Relaxed crystal structures

Fe4Zn9 (I-43m), relaxed in r2SCAN:
{"group": "I-43m", "cell": {"a": 8.881}, "sites": [["Fe", "8c", 0.1047, 0.1047, 0.1047], ["Fe", "8c", 0.3393, 0.3393, 0.3393], ["Zn", "12e", 0.3568, 0, 0], ["Zn", "24g", 0.1948, 0.1948, 0.5528]]}

MnAl2Si (P63/mmc), relaxed in r2SCAN:
{"group": "P6_3/mmc", "cell": {"a": 3.983, "c": 7.944}, "sites": [["Mn", "2c", "1/3", "2/3", 0.25], ["Al", "4f", "1/3", "2/3", 0.5798], ["Si", "2b", 0, 0, 0.25]]}

MnAl2Si (P42/mnm), relaxed in r2SCAN:
{"group": "P4_2/mnm", "cell": {"a": 5.914, "c": 6.915}, "sites": [["Mn", "4f", 0.3366, 0.3366, 0], ["Si", "4c", 0, 0.5, 0], ["Al", "8j", 0.1619, 0.1619, 0.2696]]}

MnAl2Si (P21/c), relaxed in r2SCAN:
{"group": "P2_1/n", "cell": {"a": 6.259, "b": 6.275, "c": 6.046, "beta": 86.7}, "sites": [["Mn", "4e", 0.343, 0.3436, 0.0154], ["Al", "2c", 0, 0.5, 0], ["Al", "2b", 0, 0.5, 0.5], ["Si", "4e", 0.1527, 0.1546, 0.2755], ["Al", "4e", 0.1509, 0.1491, 0.7498]]}

Mn5Co6Al (Cmmm), relaxed in r2SCAN:
{"group": "Cmmm", "cell": {"a": 4.005, "b": 12.028, "c": 5.683}, "sites": [["Mn", "2a", 0, 0, 0], ["Mn", "4i", 0, 0.3335, 0], ["Mn", "4j", 0, 0.3354, 0.5], ["Co", "4l", 0, 0.5, 0.244], ["Co", "8n", 0, 0.1682, 0.2484], ["Al", "2d", 0, 0, 0.5]]}
